Relaxed crystal structures

Lu2O3 (R-3), relaxed in r2SCAN:
{"group": "R-3", "cell": {"a": 9.371, "c": 11.007}, "sites": [["Lu", "18f", 0.0395, 0.2656, 0.2088], ["Lu", "3a", 0, 0, 0], ["Lu", "3b", 0, 0, 0.5], ["O", "18f", 0.0246, 0.2174, 0.4018], ["O", "18f", 0.1881, 0.1603, 0.1295]]}

LuY3O6 (R-3), relaxed in r2SCAN:
{"group": "R-3", "cell": {"a": 9.547, "c": 11.182}, "sites": [["Y", "18f", 0.0397, 0.2662, 0.2084], ["Lu", "3a", 0, 0, 0], ["Lu", "3b", 0, 0, 0.5], ["O", "18f", 0.0265, 0.2155, 0.4029], ["O", "18f", 0.1873, 0.1596, 0.1266]]}

Lu3ScO6 (R3), relaxed in r2SCAN:
{"group": "R3", "cell": {"a": 5.557, "c": 14.669}, "sites": [["Sc", "3a", 0, 0, 0.354], ["Lu", "3a", 0, 0, 0.1405], ["Lu", "3a", 0, 0, 0.6424], ["Lu", "3a", 0, 0, 0.8579], ["O", "9b", 0.2923, 0.0051, 0.252], ["O", "9b", 0.7081, 0.0181, 0.7498]]}

Lu3ScO6 (R-3), relaxed in PBEsol:
{"group": "R-3", "cell": {"a": 9.224, "c": 10.744}, "sites": [["Lu", "18f", 0.0412, 0.2667, 0.2064], ["Sc", "3a", 0, 0, 0], ["Sc", "3b", 0, 0, 0.5], ["O", "18f", 0.0259, 0.2114, 0.4026], ["O", "18f", 0.1866, 0.1586, 0.1229]]}
